Relaxed structures from a DFT study of B on C's site at the triple Shockley stacking fault (5,3) on (0001) in SiC (P63mc); 4H polytype

They can include metastable forms, forms that only their symmetry keeps from distorting, and reference structures, such as a clean host or a free molecule. Many lattices were held, and may come from another functional. Learned potentials proposed many of the starting structures, and made any amorphous part.

A periodic cell with the fault and a point defect at one site (1 B, 143 C and 144 Si atoms, charge -1), relaxed in r2SCAN:
288
Lattice="9.2277 -5.3276 0 0 10.6552 0 -1.538 -0.8879 30.1988" pbc="T T T"
Si 4.615 -2.664 0.008
Si 7.691 -2.664 0.008
Si 0.001 0 0.008
Si 3.077 0 0.008
Si 6.153 0 0.008
Si 1.539 2.664 0.008
Si 4.615 2.664 0.008
Si 7.691 2.664 0.008
Si 0.001 5.328 0.008
Si 3.077 5.328 0.008
Si 6.153 5.328 0.008
Si 1.539 7.991 0.008
C 4.615 -2.664 1.9
C 7.691 -2.664 1.9
C 0.001 0 1.901
C 3.077 0 1.9
C 6.153 0 1.9
C 1.539 2.664 1.9
C 4.615 2.664 1.901
C 7.691 2.664 1.9
C 0.001 5.328 1.9
C 3.077 5.328 1.9
C 6.153 5.328 1.9
C 1.539 7.991 1.9
Si 6.153 -3.552 2.525
Si 1.539 -0.888 2.525
Si 4.615 -0.888 2.525
Si 7.691 -0.888 2.525
Si 0.001 1.776 2.525
Si 3.077 1.776 2.525
Si 6.153 1.776 2.525
Si 1.539 4.44 2.526
Si 4.615 4.44 2.525
Si 7.691 4.44 2.525
Si 0.001 7.104 2.525
Si 3.077 7.104 2.525
C 6.152 -3.552 4.409
C 1.538 -0.888 4.41
C 4.615 -0.888 4.41
C 7.69 -0.888 4.41
C 0.001 1.775 4.41
C 3.077 1.776 4.41
C 6.153 1.775 4.41
C 1.539 4.44 4.41
C 4.614 4.44 4.41
C 7.69 4.439 4.41
C 0.001 7.103 4.41
C 3.077 7.103 4.41
Si 7.69 -4.44 5.044
Si 3.076 -1.776 5.043
Si 6.153 -1.776 5.044
Si 1.539 0.888 5.044
Si 4.614 0.888 5.044
Si 7.691 0.888 5.044
Si 0.001 3.551 5.044
Si 3.077 3.551 5.044
Si 6.152 3.551 5.043
Si 1.538 6.215 5.044
Si 4.615 6.215 5.044
Si 0 8.879 5.044
C 7.69 -4.441 6.933
C 3.076 -1.776 6.931
C 6.152 -1.777 6.933
C 1.538 0.887 6.932
C 4.614 0.887 6.932
C 7.69 0.887 6.933
C 0.001 3.551 6.932
C 3.076 3.551 6.932
C 6.151 3.551 6.932
C 1.538 6.215 6.933
C 4.614 6.215 6.933
C 0 8.878 6.933
Si 6.152 -3.552 7.563
Si 1.538 -0.889 7.562
Si 4.614 -0.889 7.562
Si 7.691 -0.889 7.562
Si 0 1.775 7.562
Si 3.076 1.775 7.562
Si 6.152 1.775 7.562
Si 1.538 4.439 7.562
Si 4.614 4.439 7.562
Si 7.689 4.438 7.562
Si 0 7.103 7.563
Si 3.076 7.104 7.562
C 6.152 -3.552 9.445
C 1.538 -0.888 9.442
C 4.615 -0.888 9.442
C 7.693 -0.89 9.442
C 0 1.775 9.442
C 3.076 1.775 9.443
C 6.152 1.775 9.442
C 1.539 4.44 9.442
C 4.614 4.44 9.442
C 7.688 4.438 9.442
C 0 7.103 9.445
C 3.076 7.106 9.442
Si 4.614 -2.663 10.078
Si 7.691 -2.665 10.078
Si -0.003 -0.002 10.074
Si 3.076 -0.001 10.076
Si 6.155 -0.002 10.074
Si 1.538 2.664 10.076
Si 4.615 2.664 10.076
Si 7.689 2.663 10.078
Si 0.001 5.327 10.078
Si 3.076 5.331 10.074
Si 6.151 5.327 10.078
Si 1.538 7.992 10.078
C -0.005 -0.004 11.949
C 6.158 -0.004 11.949
C 3.076 5.334 11.95
C 4.615 -2.663 11.96
C 7.692 -2.666 11.96
C 3.076 -0.001 11.955
C 1.538 2.663 11.955
C 4.614 2.663 11.955
C 7.689 2.662 11.96
C 0.002 5.326 11.96
C 6.15 5.326 11.96
C 1.538 7.993 11.96
Si 7.689 -4.442 12.593
Si 3.076 -1.773 12.595
Si 6.154 -1.776 12.593
Si 1.532 0.884 12.585
Si 4.621 0.884 12.585
Si 7.691 0.885 12.593
Si 0.003 3.55 12.595
Si 6.15 3.55 12.595
Si 3.076 3.559 12.585
Si 1.54 6.217 12.593
Si 4.613 6.217 12.593
Si -0.002 8.879 12.593
C 1.525 0.88 14.448
C 4.628 0.88 14.448
C 3.076 3.567 14.448
C 7.688 -4.442 14.474
C 3.076 -1.774 14.477
C 6.155 -1.777 14.474
C 7.692 0.886 14.475
C 0.002 3.55 14.477
C 6.15 3.55 14.477
C 1.539 6.218 14.474
C 4.614 6.218 14.474
C -0.002 8.878 14.474
Si 6.152 -3.552 15.106
Si 1.537 -0.883 15.109
Si 4.616 -0.883 15.109
Si 7.692 -0.889 15.108
Si 0.004 1.771 15.109
Si 3.077 1.775 15.084
Si 6.149 1.772 15.109
Si 1.544 4.438 15.109
Si 4.609 4.438 15.109
Si 7.689 4.438 15.108
Si 0 7.103 15.106
Si 3.076 7.105 15.108
C 6.153 -3.552 16.991
C 1.526 -0.915 16.994
C 4.628 -0.916 16.994
C 7.688 -0.887 16.993
C -0.029 1.778 16.993
B 3.076 1.776 16.993
C 6.183 1.778 16.994
C 7.693 4.441 16.994
C 1.521 4.464 16.994
C 4.632 4.464 16.994
C 0.001 7.103 16.991
C 3.077 7.101 16.994
Si 4.619 -2.672 17.618
Si 7.682 -2.664 17.618
Si 0.006 0.003 17.619
Si 3.077 -0.022 17.626
Si 6.147 0.003 17.619
Si 1.52 2.674 17.626
Si 4.633 2.674 17.627
Si 7.699 2.664 17.619
Si -0.004 5.335 17.618
Si 3.076 5.321 17.619
Si 6.157 5.335 17.619
Si 1.534 7.983 17.618
C 4.615 -2.669 19.518
C 7.686 -2.662 19.518
C 0.004 0.002 19.52
C 3.076 -0.021 19.539
C 6.149 0.002 19.52
C 1.52 2.674 19.539
C 4.632 2.674 19.539
C 7.695 2.665 19.518
C -0.003 5.33 19.518
C 3.076 5.323 19.52
C 6.156 5.33 19.518
C 1.538 7.986 19.518
Si 6.152 -3.552 20.138
Si 1.541 -0.892 20.141
Si 4.611 -0.892 20.141
Si 7.687 -0.887 20.135
Si -0.002 1.78 20.141
Si 3.076 1.775 20.115
Si 6.154 1.78 20.141
Si 1.533 4.438 20.141
Si 4.619 4.438 20.141
Si 7.693 4.441 20.135
Si 0 7.103 20.138
Si 3.076 7.099 20.135
C 6.152 -3.552 22.033
C 1.534 -0.891 22.036
C 4.617 -0.891 22.036
C 7.69 -0.889 22.031
C -0.004 1.774 22.036
C 3.076 1.775 22.025
C 6.155 1.773 22.036
C 1.537 4.443 22.036
C 4.614 4.443 22.036
C 7.689 4.439 22.031
C 0 7.103 22.033
C 3.076 7.103 22.031
Si 1.539 0.888 22.648
Si 4.612 0.888 22.648
Si 3.076 3.55 22.648
Si 7.689 -4.441 22.653
Si 3.076 -1.776 22.651
Si 6.153 -1.777 22.653
Si 7.69 0.886 22.653
Si 0 3.551 22.651
Si 6.151 3.551 22.651
Si 1.538 6.216 22.653
Si 4.613 6.216 22.653
Si -0.001 8.879 22.653
C 7.689 -4.441 24.546
C 3.076 -1.776 24.545
C 6.153 -1.777 24.546
C 1.538 0.888 24.543
C 4.614 0.888 24.543
C 7.691 0.887 24.546
C 0 3.552 24.545
C 3.076 3.551 24.543
C 6.152 3.551 24.545
C 1.538 6.217 24.546
C 4.614 6.216 24.546
C -0.001 8.879 24.546
Si 4.614 -2.663 25.171
Si 7.691 -2.664 25.171
Si 0 0 25.17
Si 3.076 0 25.169
Si 6.152 0 25.17
Si 1.539 2.663 25.169
Si 4.614 2.663 25.169
Si 7.69 2.663 25.171
Si 0.001 5.327 25.171
Si 3.076 5.327 25.17
Si 6.152 5.327 25.171
Si 1.538 7.992 25.171
C 4.615 -2.664 27.068
C 7.691 -2.664 27.068
C 0.001 0 27.067
C 3.077 0 27.067
C 6.153 0 27.067
C 1.539 2.664 27.066
C 4.615 2.664 27.067
C 7.69 2.664 27.068
C 0.001 5.327 27.068
C 3.077 5.328 27.067
C 6.152 5.327 27.068
C 1.539 7.992 27.068
Si 7.691 -4.44 27.688
Si 3.077 -1.776 27.688
Si 6.153 -1.776 27.688
Si 1.539 0.888 27.687
Si 4.615 0.888 27.687
Si 7.691 0.888 27.688
Si 0.001 3.552 27.688
Si 3.077 3.552 27.687
Si 6.152 3.552 27.688
Si 1.539 6.216 27.688
Si 4.615 6.216 27.688
Si 0.001 8.879 27.688
C 7.691 -4.44 29.577
C 3.077 -1.776 29.577
C 6.153 -1.776 29.576
C 1.539 0.888 29.576
C 4.615 0.888 29.576
C 7.691 0.888 29.577
C 0.001 3.552 29.577
C 3.077 3.552 29.576
C 6.153 3.552 29.577
C 1.539 6.216 29.577
C 4.615 6.216 29.576
C 0.001 8.879 29.577

A periodic cell with the fault and a point defect at one site (1 B, 143 C and 144 Si atoms, charge -1), relaxed in r2SCAN:
288
Lattice="9.2277 -5.3276 0 0 10.6552 0 -1.538 -0.8879 30.1988" pbc="T T T"
Si 4.614 -2.664 0.008
Si 7.69 -2.664 0.008
Si 0 -0.001 0.008
Si 3.076 -0.001 0.008
Si 6.152 -0.001 0.008
Si 1.538 2.663 0.008
Si 4.614 2.663 0.008
Si 7.689 2.663 0.008
Si 0 5.327 0.008
Si 3.076 5.327 0.008
Si 6.152 5.327 0.008
Si 1.538 7.991 0.008
C 4.614 -2.664 1.898
C 7.69 -2.664 1.899
C 0 0 1.899
C 3.076 0 1.899
C 6.152 0 1.898
C 1.538 2.663 1.899
C 4.614 2.663 1.899
C 7.69 2.663 1.898
C 0 5.327 1.898
C 3.076 5.327 1.898
C 6.152 5.327 1.898
C 1.538 7.991 1.899
Si 6.152 -3.552 2.526
Si 1.538 -0.888 2.526
Si 4.614 -0.888 2.526
Si 7.69 -0.888 2.525
Si 0 1.775 2.526
Si 3.076 1.775 2.526
Si 6.152 1.775 2.526
Si 1.538 4.439 2.526
Si 4.614 4.439 2.525
Si 7.69 4.439 2.526
Si 0 7.103 2.526
Si 3.076 7.103 2.525
C 6.152 -3.553 4.408
C 1.538 -0.889 4.408
C 4.614 -0.889 4.408
C 7.69 -0.888 4.407
C 0 1.775 4.408
C 3.076 1.775 4.408
C 6.152 1.775 4.407
C 1.538 4.44 4.408
C 4.614 4.439 4.407
C 7.689 4.439 4.408
C -0.001 7.103 4.408
C 3.076 7.103 4.407
Si 7.689 -4.441 5.044
Si 3.076 -1.777 5.044
Si 6.153 -1.777 5.043
Si 1.538 0.887 5.044
Si 4.614 0.887 5.044
Si 7.689 0.887 5.045
Si 0 3.551 5.044
Si 3.076 3.551 5.044
Si 6.15 3.55 5.043
Si 1.538 6.216 5.044
Si 4.614 6.215 5.045
Si -0.001 8.878 5.044
C 7.689 -4.441 6.93
C 3.076 -1.777 6.93
C 6.154 -1.778 6.929
C 1.538 0.887 6.93
C 4.614 0.886 6.93
C 7.69 0.887 6.933
C 6.149 3.55 6.929
C 0 3.552 6.93
C 3.076 3.552 6.93
C 1.538 6.217 6.929
C 4.614 6.215 6.933
C -0.001 8.879 6.93
Si 6.153 -3.553 7.564
Si 1.538 -0.889 7.562
Si 4.617 -0.89 7.56
Si 7.691 -0.889 7.564
Si 0 1.775 7.562
Si 3.076 1.775 7.562
Si 6.151 1.775 7.564
Si 1.538 4.442 7.56
Si 4.613 4.438 7.564
Si 7.687 4.437 7.56
Si 0 7.104 7.564
Si 3.076 7.104 7.564
C 6.154 -3.553 9.445
C 1.539 -0.889 9.439
C 4.62 -0.892 9.435
C 7.692 -0.889 9.445
C 0.001 1.776 9.439
C 3.077 1.776 9.439
C 6.151 1.774 9.445
C 1.539 4.446 9.435
C 4.613 4.439 9.445
C 7.685 4.436 9.435
C 0 7.105 9.445
C 3.077 7.105 9.445
Si 4.616 -2.664 10.078
Si 7.693 -2.666 10.08
Si -0.006 -0.004 10.071
Si 3.083 -0.004 10.071
Si 6.153 -0.002 10.078
Si 1.539 2.671 10.071
Si 4.612 2.662 10.08
Si 7.689 2.664 10.078
Si 0.002 5.329 10.078
Si 3.075 5.329 10.078
Si 6.152 5.326 10.078
Si 1.539 7.994 10.08
C -0.012 -0.008 11.934
C 3.091 -0.008 11.933
C 1.539 2.68 11.933
C 4.618 -2.665 11.96
C 7.693 -2.665 11.963
C 6.155 -0.001 11.96
C 4.613 2.663 11.963
C 7.689 2.663 11.96
C 0.002 5.33 11.96
C 3.077 5.33 11.96
C 6.151 5.326 11.96
C 1.539 7.994 11.962
Si 7.695 -4.443 12.595
Si 3.079 -1.77 12.595
Si 6.155 -1.777 12.593
Si 1.54 0.888 12.569
Si 4.612 0.884 12.595
Si 7.691 0.888 12.593
Si 0.007 3.551 12.595
Si 3.072 3.551 12.595
Si 6.151 3.551 12.593
Si 1.54 6.218 12.593
Si 4.616 6.216 12.593
Si 0 8.885 12.595
C 7.662 -4.437 14.481
C 3.09 -1.802 14.48
C 6.151 -1.774 14.48
B 1.539 0.888 14.477
C 4.645 0.891 14.48
C 7.691 0.888 14.48
C -0.015 3.576 14.48
C 3.095 3.576 14.481
C 6.155 3.553 14.48
C 1.54 6.213 14.48
C 4.615 6.216 14.48
C -0.011 8.852 14.481
Si 6.145 -3.55 15.101
Si 1.54 -0.907 15.11
Si 4.611 -0.885 15.099
Si 7.687 -0.882 15.101
Si -0.015 1.786 15.11
Si 3.094 1.786 15.11
Si 6.161 1.777 15.101
Si 1.54 4.434 15.099
Si 4.621 4.446 15.101
Si 7.696 4.443 15.099
Si -0.002 7.096 15.101
Si 3.081 7.097 15.101
C 6.15 -3.549 16.996
C 1.539 -0.908 17.019
C 4.614 -0.886 16.994
C 7.687 -0.886 16.996
C -0.016 1.786 17.019
C 3.095 1.786 17.019
C 6.157 1.779 16.996
C 1.54 4.437 16.994
C 4.62 4.442 16.996
C 7.694 4.441 16.994
C 0.002 7.099 16.996
C 3.077 7.099 16.996
Si 4.612 -2.662 17.619
Si 7.687 -2.661 17.629
Si 0.007 0.003 17.617
Si 3.073 0.003 17.617
Si 6.151 0.003 17.619
Si 1.54 2.658 17.617
Si 4.62 2.667 17.629
Si 7.695 2.665 17.619
Si 0.001 5.324 17.619
Si 3.079 5.324 17.619
Si 6.156 5.33 17.619
Si 1.539 7.986 17.629
C 4.613 -2.664 19.52
C 7.684 -2.66 19.528
C 0.001 0 19.521
C 3.077 0 19.521
C 6.151 0.002 19.52
C 1.539 2.664 19.521
C 4.621 2.667 19.528
C 7.693 2.664 19.52
C 0 5.325 19.52
C 3.078 5.325 19.52
C 6.154 5.329 19.52
C 1.539 7.984 19.528
Si 6.15 -3.551 20.14
Si 1.539 -0.89 20.136
Si 4.613 -0.887 20.137
Si 7.688 -0.887 20.14
Si -0.001 1.776 20.136
Si 3.078 1.776 20.136
Si 6.155 1.777 20.139
Si 1.539 4.437 20.137
Si 4.617 4.44 20.14
Si 7.693 4.44 20.137
Si 0.001 7.1 20.14
Si 3.076 7.101 20.14
C 6.15 -3.553 22.032
C 1.538 -0.89 22.03
C 4.614 -0.889 22.031
C 7.689 -0.888 22.033
C -0.001 1.775 22.03
C 3.076 1.775 22.031
C 6.153 1.775 22.032
C 1.538 4.439 22.031
C 4.614 4.44 22.032
C 7.689 4.439 22.031
C -0.001 7.101 22.033
C 3.077 7.101 22.033
Si 7.689 -4.441 22.651
Si 3.076 -1.777 22.651
Si 6.151 -1.777 22.652
Si 1.538 0.887 22.65
Si 4.614 0.887 22.652
Si 7.689 0.887 22.654
Si 0 3.551 22.652
Si 3.076 3.551 22.652
Si 6.152 3.551 22.652
Si 1.538 6.214 22.652
Si 4.614 6.215 22.654
Si 0 8.878 22.651
C 7.689 -4.441 24.543
C 3.075 -1.777 24.543
C 6.151 -1.777 24.544
C 1.537 0.887 24.542
C 4.613 0.887 24.543
C 7.689 0.887 24.545
C -0.001 3.551 24.543
C 3.075 3.551 24.543
C 6.151 3.551 24.543
C 1.537 6.214 24.544
C 4.613 6.215 24.545
C -0.001 8.878 24.543
Si 4.613 -2.665 25.171
Si 7.689 -2.665 25.171
Si 0 -0.001 25.17
Si 3.075 -0.001 25.17
Si 6.151 -0.001 25.171
Si 1.538 2.663 25.17
Si 4.613 2.663 25.17
Si 7.689 2.663 25.171
Si 0 5.327 25.171
Si 3.075 5.327 25.171
Si 6.152 5.327 25.171
Si 1.537 7.991 25.17
C 4.613 -2.664 27.066
C 7.689 -2.665 27.065
C -0.001 -0.001 27.065
C 3.075 -0.001 27.065
C 6.151 -0.001 27.066
C 1.537 2.663 27.065
C 4.613 2.663 27.065
C 7.689 2.663 27.066
C 0 5.327 27.066
C 3.075 5.327 27.066
C 6.151 5.327 27.066
C 1.537 7.991 27.065
Si 7.689 -4.44 27.688
Si 3.075 -1.776 27.688
Si 6.151 -1.777 27.688
Si 1.538 0.887 27.688
Si 4.613 0.887 27.688
Si 7.689 0.887 27.688
Si -0.001 3.551 27.688
Si 3.075 3.551 27.688
Si 6.151 3.551 27.688
Si 1.537 6.215 27.688
Si 4.613 6.215 27.688
Si 0 8.879 27.688
C 7.69 -4.44 29.575
C 3.076 -1.776 29.575
C 6.152 -1.776 29.575
C 1.538 0.887 29.575
C 4.614 0.887 29.575
C 7.689 0.887 29.575
C 0 3.551 29.574
C 3.076 3.551 29.575
C 6.152 3.551 29.575
C 1.538 6.215 29.575
C 4.614 6.215 29.575
C 0 8.879 29.575

A periodic cell with the fault and a point defect at one site (1 B, 143 C and 144 Si atoms, charge -1), relaxed in r2SCAN:
288
Lattice="9.2277 -5.3276 0 0 10.6552 0 -1.538 -0.8879 30.1988" pbc="T T T"
Si 4.614 -2.665 0.008
Si 7.69 -2.665 0.008
Si 0 -0.001 0.008
Si 3.077 -0.001 0.008
Si 6.152 -0.001 0.008
Si 1.539 2.663 0.008
Si 4.614 2.663 0.008
Si 7.69 2.663 0.008
Si 0.001 5.327 0.008
Si 3.076 5.327 0.008
Si 6.152 5.327 0.008
Si 1.538 7.991 0.008
C 4.615 -2.664 1.903
C 7.691 -2.664 1.902
C 0.001 0 1.903
C 3.077 0 1.902
C 6.153 0 1.903
C 1.539 2.663 1.902
C 4.615 2.663 1.902
C 7.691 2.663 1.902
C 0.001 5.327 1.902
C 3.077 5.327 1.903
C 6.153 5.327 1.903
C 1.539 7.991 1.902
Si 6.153 -3.552 2.525
Si 1.539 -0.888 2.525
Si 4.615 -0.888 2.525
Si 7.691 -0.888 2.525
Si 0.001 1.775 2.525
Si 3.077 1.775 2.525
Si 6.153 1.775 2.525
Si 1.539 4.439 2.525
Si 4.615 4.439 2.525
Si 7.691 4.439 2.525
Si 0.001 7.103 2.525
Si 3.077 7.103 2.525
C 6.153 -3.553 4.412
C 1.539 -0.889 4.412
C 4.615 -0.889 4.411
C 7.691 -0.889 4.412
C 0.001 1.775 4.412
C 3.077 1.775 4.411
C 6.153 1.775 4.412
C 1.539 4.439 4.411
C 4.615 4.439 4.412
C 7.691 4.439 4.411
C 0.001 7.103 4.411
C 3.077 7.103 4.412
Si 7.691 -4.441 5.044
Si 3.077 -1.777 5.044
Si 6.153 -1.777 5.043
Si 1.539 0.887 5.044
Si 4.615 0.887 5.044
Si 7.691 0.887 5.043
Si 0.001 3.551 5.044
Si 3.077 3.551 5.043
Si 6.153 3.551 5.044
Si 1.539 6.215 5.044
Si 4.615 6.215 5.044
Si 0.001 8.879 5.043
C 7.691 -4.441 6.934
C 3.077 -1.777 6.934
C 6.153 -1.777 6.934
C 1.538 0.887 6.934
C 4.614 0.887 6.934
C 7.69 0.887 6.934
C 0.001 3.551 6.934
C 3.076 3.551 6.934
C 6.152 3.551 6.934
C 1.539 6.215 6.934
C 4.615 6.214 6.934
C 0.001 8.879 6.934
Si 6.153 -3.553 7.561
Si 1.539 -0.889 7.561
Si 4.615 -0.889 7.562
Si 7.69 -0.889 7.562
Si 0.001 1.775 7.561
Si 3.076 1.775 7.561
Si 6.152 1.775 7.562
Si 1.539 4.439 7.562
Si 4.614 4.438 7.562
Si 7.69 4.439 7.561
Si 0.001 7.103 7.561
Si 3.077 7.102 7.562
C 6.153 -3.553 9.443
C 1.539 -0.889 9.444
C 4.615 -0.889 9.445
C 7.69 -0.888 9.444
C 0 1.775 9.444
C 3.076 1.775 9.443
C 6.152 1.775 9.444
C 1.538 4.44 9.445
C 4.614 4.438 9.444
C 7.69 4.439 9.444
C 0.001 7.104 9.443
C 3.077 7.102 9.444
Si 4.616 -2.665 10.075
Si 7.69 -2.664 10.075
Si 0.001 -0.001 10.075
Si 3.077 -0.001 10.075
Si 6.153 -0.001 10.077
Si 1.539 2.664 10.075
Si 4.613 2.662 10.075
Si 7.69 2.663 10.075
Si 0.001 5.329 10.075
Si 3.077 5.327 10.077
Si 6.152 5.327 10.075
Si 1.539 7.991 10.075
C 4.617 -2.666 11.956
C 7.691 -2.664 11.956
C 0.001 0 11.956
C 3.077 -0.001 11.956
C 6.152 -0.001 11.959
C 1.538 2.664 11.956
C 4.612 2.662 11.956
C 7.69 2.663 11.956
C 0.001 5.33 11.956
C 3.076 5.327 11.96
C 6.152 5.326 11.956
C 1.539 7.991 11.956
Si 7.69 -4.44 12.589
Si 3.08 -1.778 12.587
Si 6.154 -1.777 12.592
Si 1.539 0.888 12.589
Si 4.613 0.887 12.592
Si 7.69 0.889 12.592
Si 6.149 3.549 12.587
Si 0.001 3.555 12.587
Si 3.075 3.551 12.592
Si 1.538 6.216 12.592
Si 4.616 6.214 12.592
Si 0.001 8.879 12.589
C 7.691 -4.44 14.466
C 3.083 -1.78 14.463
C 6.155 -1.777 14.473
C 1.539 0.888 14.467
C 4.613 0.886 14.473
C 7.69 0.89 14.473
C 6.147 3.548 14.463
C 0.001 3.559 14.463
C 3.075 3.551 14.473
C 1.539 6.218 14.474
C 4.617 6.214 14.473
C 0.001 8.879 14.466
Si 6.156 -3.554 15.108
Si 1.545 -0.892 15.096
Si 4.616 -0.89 15.106
Si 7.692 -0.886 15.105
Si 0.001 1.783 15.096
Si 3.074 1.774 15.108
Si 6.15 1.776 15.105
Si 1.537 4.441 15.105
Si 4.614 4.437 15.105
Si 7.685 4.436 15.096
Si 0.001 7.107 15.108
Si 3.079 7.104 15.105
C 6.157 -3.554 16.99
C 1.552 -0.896 16.957
C 4.617 -0.891 16.987
C 7.692 -0.885 16.987
C 0.001 1.791 16.957
C 3.073 1.773 16.99
C 6.149 1.774 16.987
C 1.538 4.443 16.987
C 4.612 4.437 16.986
C 7.677 4.431 16.957
C 0.001 7.108 16.99
C 3.08 7.102 16.986
Si 4.619 -2.667 17.624
Si 7.699 -2.664 17.625
Si 0.001 0 17.599
Si 3.073 -0.007 17.625
Si 6.153 -0.001 17.624
Si 1.531 2.663 17.625
Si 4.611 2.661 17.624
Si 7.686 2.67 17.625
Si 0.001 5.332 17.624
Si 3.077 5.327 17.624
Si 6.157 5.32 17.625
Si 1.543 7.998 17.625
C 4.619 -2.667 19.515
C 7.681 -2.636 19.515
B 0 0 19.518
C 3.106 -0.007 19.516
C 6.152 0 19.516
C 7.67 2.641 19.515
C 1.547 2.692 19.515
C 4.61 2.66 19.515
C 0 5.332 19.515
C 3.076 5.327 19.515
C 6.122 5.32 19.515
C 1.558 7.969 19.515
Si 6.161 -3.558 20.131
Si 1.554 -0.898 20.15
Si 4.623 -0.892 20.136
Si 7.688 -0.88 20.136
Si 0 1.794 20.15
Si 3.067 1.77 20.131
Si 6.145 1.769 20.136
Si 1.54 4.448 20.136
Si 4.605 4.436 20.136
Si 7.673 4.43 20.15
Si 0 7.113 20.131
Si 3.083 7.097 20.136
C 6.155 -3.555 22.027
C 4.617 -0.893 22.031
C 7.69 -0.884 22.031
C 3.072 1.773 22.027
C 6.146 1.773 22.031
C 1.537 4.444 22.031
C 4.609 4.435 22.031
C -0.001 7.106 22.027
C 3.081 7.1 22.031
C 1.556 -0.899 22.057
C 0 1.796 22.056
C 7.671 4.428 22.056
Si 7.694 -4.444 22.65
Si 6.155 -1.779 22.648
Si 1.533 0.884 22.65
Si 4.61 0.884 22.649
Si 7.689 0.891 22.648
Si 3.072 3.549 22.649
Si 1.538 6.218 22.648
Si 4.617 6.212 22.649
Si -0.001 8.884 22.649
Si 3.08 -1.78 22.66
Si 6.146 3.547 22.66
Si 0 3.557 22.66
C 7.689 -4.441 24.548
C 6.154 -1.778 24.544
C 1.538 0.887 24.548
C 4.612 0.885 24.544
C 7.689 0.889 24.544
C 3.073 3.549 24.544
C 1.538 6.217 24.544
C 4.615 6.213 24.544
C 0 8.877 24.548
C 3.083 -1.781 24.553
C 6.144 3.546 24.554
C 0 3.559 24.554
Si 4.618 -2.667 25.173
Si 7.691 -2.665 25.171
Si 0 -0.001 25.17
Si 3.075 -0.003 25.171
Si 6.151 -0.001 25.168
Si 1.536 2.663 25.171
Si 4.61 2.66 25.173
Si 7.688 2.664 25.171
Si 0 5.331 25.173
Si 3.076 5.326 25.168
Si 6.152 5.324 25.171
Si 1.539 7.992 25.171
C 4.616 -2.666 27.071
C 7.69 -2.665 27.07
C 0 -0.001 27.069
C 3.076 -0.002 27.07
C 6.152 -0.001 27.068
C 1.538 2.663 27.07
C 4.612 2.661 27.071
C 7.689 2.663 27.07
C 0 5.329 27.071
C 3.076 5.326 27.068
C 6.152 5.326 27.07
C 1.538 7.99 27.07
Si 7.69 -4.441 27.688
Si 3.077 -1.778 27.688
Si 6.153 -1.777 27.688
Si 1.538 0.887 27.688
Si 4.613 0.886 27.688
Si 7.689 0.888 27.688
Si 0 3.552 27.687
Si 3.075 3.551 27.688
Si 6.151 3.55 27.687
Si 1.538 6.215 27.688
Si 4.614 6.213 27.688
Si 0 8.878 27.688
C 7.69 -4.44 29.579
C 3.077 -1.777 29.579
C 6.153 -1.776 29.579
C 1.539 0.887 29.579
C 4.615 0.887 29.579
C 7.69 0.887 29.579
C 0.001 3.551 29.578
C 3.076 3.551 29.579
C 6.152 3.551 29.578
C 1.539 6.215 29.579
C 4.614 6.214 29.579
C 0.001 8.878 29.579
